Relaxed structures from a DFT study of an O vacancy near the interface of Si4O5N2 on Si(001)

They can include metastable forms and reference structures, such as a clean host or a free molecule. Learned potentials proposed many of the starting structures, and made any amorphous part.

A periodic cell (H12N44O107Si308), relaxed in HSE06:
471
Lattice="11.5491 11.5491 0 -11.5491 11.5491 0 -0.5436 -0.5228 28.8671" pbc="T T T"
O -0.636 7.318 0.139
O -0.642 18.804 0.144
O -11.166 11.349 0.32
O -8.255 11.316 0.345
O 3.284 11.305 0.335
O 0.383 11.35 0.329
Si -1.258 11.411 0.52
Si 10.291 11.412 0.517
Si -2.249 15.364 0.539
Si -2.257 3.827 0.565
O 5.129 6.031 0.596
Si -6.613 11.246 0.633
Si 4.927 11.242 0.614
O 5.143 17.576 0.613
Si 2.182 3.567 0.66
Si -6.978 7.537 0.676
Si 4.554 7.541 0.656
Si 2.197 15.111 0.674
Si -6.385 14.838 0.825
Si 5.175 14.836 0.82
Si -2.073 7.45 0.99
Si 2.261 7.583 1.044
Si -2.078 18.986 0.987
Si 2.272 19.131 1.041
Si -9.714 11.35 1.135
Si 1.835 11.348 1.14
O 5.57 8.084 1.806
Si -1.988 13.334 1.821
Si 9.563 13.334 1.826
O -6 8.071 1.862
Si 1.788 5.521 2.045
Si -1.998 9.571 1.976
Si 9.556 9.565 1.967
Si -6.091 16.79 2.035
Si 5.463 16.781 2.049
Si -6.073 13.01 2.134
Si 5.476 13.004 2.124
Si 1.804 17.071 2.051
Si -2.173 5.515 2.216
Si -9.713 13.378 2.239
Si 1.844 13.374 2.248
Si -2.156 17.049 2.203
Si -6.02 9.662 2.301
Si 5.534 9.664 2.279
Si 1.809 9.421 2.399
Si 1.812 20.971 2.394
Si -3.971 13.268 3.264
Si 7.576 13.266 3.261
Si -0.195 1.857 3.422
Si -4.157 5.601 3.419
Si -0.157 5.553 3.435
Si -3.936 9.648 3.4
Si 7.614 9.645 3.389
Si -0.194 13.406 3.419
Si -4.151 17.141 3.4
Si -0.148 17.102 3.433
Si 3.648 5.561 3.515
Si -0.216 9.451 3.532
Si 3.653 17.107 3.527
Si -0.214 20.999 3.526
Si -7.854 13.272 3.637
Si 3.704 13.267 3.64
Si 3.693 9.56 3.741
Si -7.864 9.565 3.751
Si -4.052 7.605 4.712
Si 7.501 7.599 4.698
Si -4.053 15.197 4.734
Si 7.497 15.195 4.737
Si -0.197 7.492 4.823
Si -0.187 11.448 4.792
Si 11.362 11.446 4.791
Si -3.968 11.483 4.822
Si 7.582 11.479 4.817
Si -0.195 19.041 4.82
Si -0.174 3.701 4.869
Si 3.699 7.511 4.881
Si -7.849 15.234 4.921
Si -0.172 15.249 4.867
Si 3.703 15.229 4.927
Si 3.699 19.063 4.887
Si -7.909 11.449 5.06
Si 3.647 11.44 5.057
Si -2.145 7.53 6.145
Si -2.144 19.078 6.138
Si -2.138 3.697 6.169
Si 1.747 3.684 6.242
Si 1.735 7.532 6.192
Si -5.907 7.556 6.194
Si 5.645 7.551 6.184
Si -5.891 11.428 6.227
Si -2.074 11.444 6.197
Si 5.662 11.424 6.226
Si 9.474 11.443 6.195
Si -5.904 15.222 6.219
Si -2.137 15.248 6.166
Si 1.747 15.229 6.242
Si 5.648 15.22 6.223
Si 1.735 19.08 6.194
Si -9.883 11.435 6.26
Si 1.671 11.433 6.257
Si -2.13 5.627 7.548
Si -2.104 9.479 7.514
Si 1.711 9.474 7.539
Si 9.444 9.478 7.511
Si -2.13 17.177 7.544
Si 1.711 21.024 7.54
Si 1.724 1.782 7.618
Si -5.899 5.626 7.56
Si 1.747 5.628 7.584
Si -5.928 9.484 7.558
Si 5.623 9.479 7.554
Si -5.922 13.318 7.598
Si -2.096 13.343 7.577
Si 1.727 13.328 7.617
Si 5.63 13.315 7.599
Si 9.453 13.34 7.576
Si -5.9 17.175 7.557
Si 1.748 17.175 7.584
Si -0.193 5.635 8.93
Si 3.7 5.636 8.921
Si -7.897 9.499 8.874
Si -4.007 9.493 8.916
Si -0.189 9.489 8.905
Si 3.653 9.497 8.871
Si 7.541 9.491 8.914
Si -7.868 13.306 8.925
Si -4.012 13.31 8.949
Si 3.683 13.304 8.925
Si -0.194 17.182 8.928
Si 3.701 17.183 8.921
Si -0.191 21.037 8.904
Si -0.185 1.783 8.962
Si -4.014 5.632 8.957
Si -0.183 13.329 8.961
Si 7.538 13.31 8.951
Si -4.014 17.18 8.953
Si -0.172 -0.158 10.313
Si -4.023 3.685 10.284
Si -0.171 3.701 10.297
Si -7.885 7.601 10.256
Si -4.013 7.587 10.286
Si -0.171 7.592 10.275
Si 3.662 7.601 10.258
Si 7.534 7.585 10.283
Si -7.885 11.385 10.288
Si -4.021 11.393 10.327
Si -0.171 11.39 10.315
Si 3.664 11.383 10.287
Si 7.527 11.391 10.326
Si -7.861 15.229 10.266
Si -4.024 15.234 10.281
Si -0.17 15.247 10.296
Si 3.69 15.228 10.266
Si -0.171 19.139 10.271
Si -2.105 3.654 11.622
Si 1.774 3.667 11.639
Si -2.081 7.616 11.633
Si -5.962 7.668 11.612
Si 5.585 7.666 11.612
Si -5.947 15.237 11.634
Si -2.106 15.195 11.619
Si 1.776 15.211 11.637
Si 5.603 15.238 11.636
Si -2.083 19.161 11.627
Si 1.748 7.569 11.659
Si -9.783 11.385 11.687
Si -5.98 11.395 11.668
Si -2.087 11.398 11.688
Si 1.767 11.382 11.689
Si 5.569 11.394 11.667
Si 9.461 11.4 11.686
Si 1.75 19.115 11.652
Si -2.057 5.625 12.846
Si -6.001 5.703 12.847
Si 5.54 5.7 12.847
Si -2.059 17.168 12.837
Si 1.76 5.598 12.966
Si -5.978 13.313 13.025
Si 5.566 13.312 13.025
Si 1.764 17.144 12.96
Si -2.099 1.77 13.058
Si 1.751 1.764 13.06
Si -9.742 9.468 13.078
Si -5.926 9.53 13.117
Si -2.094 9.502 13.084
Si 1.803 9.47 13.089
Si 5.618 9.529 13.116
Si 9.453 9.499 13.075
Si -2.097 13.314 13.062
Si 1.752 13.309 13.062
Si -4.023 5.788 14.04
Si -4.027 17.327 14.031
Si -0.204 16.997 14.244
Si -0.204 5.459 14.259
Si 3.698 5.683 14.311
Si 3.703 17.229 14.304
Si -0.177 1.723 14.443
Si -0.149 9.436 14.415
Si -4.059 13.275 14.388
Si -0.175 13.263 14.447
Si 7.488 13.285 14.382
Si -7.873 13.372 14.438
Si 3.674 13.365 14.445
Si -0.147 20.976 14.397
Si -7.833 9.465 14.525
Si 3.715 9.466 14.533
Si -3.986 9.633 14.523
Si 7.561 9.63 14.513
Si -4.213 3.874 15.283
Si -4.212 15.415 15.279
Si -0.113 7.38 15.548
Si -0.115 18.919 15.526
Si 7.537 7.546 15.576
Si -4.001 7.554 15.594
Si 3.609 3.821 15.748
Si 3.613 15.368 15.743
Si -0.259 3.632 15.836
Si -11.73 11.324 15.805
Si -0.183 11.33 15.833
Si -7.814 11.457 15.814
Si 3.726 11.452 15.831
Si -0.259 15.174 15.828
Si -7.801 7.475 15.867
Si 3.74 7.478 15.878
Si -3.918 11.54 16.075
Si 7.623 11.543 16.055
Si -2.478 3.879 16.748
Si -2.477 15.413 16.744
Si -2.048 7.102 16.8
Si -5.92 15.996 16.789
Si 5.627 16.005 16.792
Si -2.058 18.631 16.765
Si -5.753 6.808 16.946
Si 5.791 6.799 16.938
Si 1.7 18.43 16.921
Si 1.695 6.903 16.955
Si -9.8 11.742 17.02
H -9.819 13.242 17.017
Si 1.705 4.389 17.073
Si 1.745 11.714 17.061
H 1.733 13.214 17.078
Si 1.704 15.927 17.059
Si -5.971 11.515 17.311
Si 5.579 11.516 17.313
N -2.251 5.444 17.421
N -2.252 16.98 17.409
Si -1.858 11.509 17.523
Si 9.682 11.516 17.471
O -3.246 2.771 17.767
O -3.238 14.301 17.766
O -6.19 10.118 18.204
O 5.365 10.122 18.213
O 1.398 19.388 18.228
O 1.387 7.869 18.261
O -5.496 15.497 18.33
O 6.041 15.505 18.335
N -1.76 7.638 18.446
O 9.474 10.236 18.445
N -5.9 12.897 18.426
N 5.653 12.903 18.422
N -1.784 19.19 18.4
O -1.306 1.115 18.535
O -5.24 6.999 18.499
O 6.298 6.984 18.492
O -2.054 10.217 18.477
O 1.973 15.261 18.543
O 1.983 3.715 18.552
O -1.308 12.623 18.627
Si -4.64 14.143 18.597
Si 6.905 14.155 18.597
Si -1.847 17.568 18.942
Si -1.842 6.01 18.961
Si -9.7 11.5 19.357
Si 1.849 11.492 19.411
Si -2.16 20.493 19.41
O -0.414 5.439 19.468
Si -2.118 8.944 19.472
O -0.419 17.009 19.46
O -8.124 8.673 19.572
O 3.427 8.675 19.579
Si -7.115 9.947 19.551
Si 4.434 9.95 19.556
N -7.985 11.45 19.609
N 3.571 11.457 19.61
Si 1.821 8.38 19.729
Si 1.819 19.924 19.686
Si -7.007 12.873 19.789
Si 4.546 12.882 19.783
N 1.048 1.488 19.945
Si -4.395 7.078 19.884
Si -4.406 18.625 19.874
Si -0.677 1.316 20.036
Si 1.923 3.039 20.029
N -3.716 8.67 20.043
N 7.805 8.677 20.011
N -10.351 9.992 20.05
N 1.06 13.042 19.977
Si 1.926 14.598 20.025
N -3.067 5.922 20.127
Si -0.659 12.851 20.116
O -4.138 13.854 20.098
O 7.409 13.866 20.097
N -3.063 17.49 20.116
N 1.233 9.996 20.173
N -8.067 14.069 20.572
N 3.49 14.085 20.559
O 1.362 7.093 20.7
O 1.359 18.657 20.678
O -1.166 20.578 20.742
Si 0.443 5.696 20.825
O -1.137 9.067 20.81
O -6.121 9.713 20.801
O 5.418 9.715 20.814
O -3.977 11.248 20.846
O 7.558 11.252 20.813
Si 0.444 17.262 20.814
O -1.398 2.482 20.908
H 6.143 6.848 20.92
H -5.404 6.854 20.922
O 10.62 11.536 20.906
O -1.398 14.038 20.941
O 1.325 4.291 20.976
O 1.326 15.856 20.964
Si -4.523 9.743 21.084
Si 7.02 9.749 21.071
O -0.841 11.565 21.079
Si -4.503 12.738 21.236
Si 7.047 12.739 21.227
Si -0.091 21.738 21.176
N -6.181 12.712 21.336
N 5.369 12.722 21.333
Si -0.03 10.189 21.369
Si -2.55 5.637 21.732
Si -2.539 17.211 21.721
N -0.814 5.861 22.025
H 2.902 12.071 22.049
N -0.805 17.43 22.023
H -8.64 12.055 22.083
Si -7.67 13.152 22.069
Si 3.877 13.166 22.056
O -2.921 4.144 22.219
O -2.939 15.724 22.203
Si -2.297 2.66 22.269
Si -2.319 14.242 22.281
O -3.578 13.228 22.465
O 7.987 13.204 22.453
O -3.452 18.258 22.55
O -3.477 6.675 22.563
O -4.254 9.256 22.617
O 7.313 9.274 22.603
O -11.009 10.362 22.671
Si -4.346 7.8 23.32
Si 7.221 7.821 23.313
O -5.933 7.419 23.374
O 5.638 7.426 23.352
O -1.393 2.427 23.576
O -7.602 13.584 23.64
O 3.928 13.583 23.629
O -1.438 14.056 23.61
H 1.249 4.75 23.708
Si -0.621 6.146 23.713
H 1.246 16.298 23.709
Si -0.607 17.72 23.714
Si 0.96 10.852 23.938
O -0.819 7.73 24.046
O -0.768 19.302 24.069
Si -10.552 10.88 24.167
N 0.83 5.454 24.299
O 3.23 8.072 24.282
O 2.444 11.494 24.293
H -4.492 15.927 24.333
N 0.837 17.008 24.299
H -4.479 4.359 24.36
O -8.338 8.074 24.354
O -9.051 11.489 24.371
O -0.046 12.032 24.41
O -1.924 17.097 24.447
O -1.93 5.518 24.453
O 0.034 0.535 24.633
Si -6.854 7.507 24.701
Si 4.703 7.5 24.669
N -3.745 7.742 24.922
Si -7.977 12.589 24.913
Si 3.535 12.564 24.88
Si -1.063 13.183 24.909
N -3.744 19.297 24.921
Si -1.077 1.652 24.955
N 0.858 9.454 24.95
N 0.868 21.021 25.132
N -4.451 4.946 25.18
N -4.453 16.497 25.165
Si -3.182 6.087 25.314
Si -0.66 8.749 25.301
Si -3.187 17.638 25.308
O -6.949 6.028 25.393
O 4.599 6.019 25.354
O -1.774 9.901 25.448
O -6.652 11.814 25.429
O 4.857 11.772 25.39
Si -0.656 20.294 25.352
Si 2.177 8.498 25.457
O 9.77 9.895 25.473
Si -9.371 8.477 25.557
O -2.32 12.453 25.623
O 9.198 12.452 25.618
N -6.19 8.622 25.83
N 5.345 8.608 25.818
Si 1.335 5.551 25.946
O -0.564 2.769 25.991
Si -4.509 8.832 26.038
Si 7.025 8.825 26.039
N 7.243 10.546 26.029
N -4.288 10.554 26.037
O -0.438 14.223 25.97
Si 1.325 17.072 25.953
O -8.522 13.512 26.124
O 3.025 13.484 26.112
Si -5.821 5.14 26.18
O 1.8 7.084 26.161
Si -5.825 16.693 26.163
O 1.79 18.597 26.219
Si -2.655 11.005 26.262
Si 8.875 11.003 26.265
O 2.464 4.476 26.382
O 2.453 15.992 26.375
O 2.912 9.387 26.578
Si 5.879 11.45 26.63
O -0.636 7.919 26.684
O -8.611 9.346 26.675
Si -5.636 11.466 26.661
O -0.667 19.426 26.71
N -6.466 15.227 26.797
N 5.081 15.219 26.795
N -2.676 6.181 26.93
N -2.699 17.703 26.932
N -0.006 5.261 26.993
Si -8.161 14.845 27.009
Si 3.388 14.82 26.998
N -0.029 16.757 26.979
Si 4.389 9.098 27.147
Si -7.111 9.094 27.187
Si -0.413 3.624 27.347
O -5.088 12.848 27.307
O 6.42 12.833 27.275
Si -0.403 15.108 27.321
O -5.246 6.016 27.432
Si -1.086 6.53 27.405
O -5.27 17.583 27.413
Si -1.105 18.026 27.408
O -4.114 8.379 27.552
O 7.427 8.375 27.552
Si -3.92 6.799 27.942
N -6.47 10.537 27.888
N 5.046 10.527 27.86
O -2.332 10.994 27.854
O 9.197 11.005 27.858
Si -5.499 14.3 27.935
Si 6.053 14.286 27.923
Si -3.934 18.341 27.939
O 0.694 2.852 28.221
O -7.173 7.893 28.248
O 4.283 7.899 28.208
O -1.73 15.051 28.208
O -1.682 3.616 28.313
O 0.681 14.388 28.261
O -4.129 3.387 28.482
H 1.214 7.289 28.546
O -4.163 14.986 28.527
H 1.203 18.828 28.551
N -8.383 14.546 28.724
N 3.173 14.533 28.718
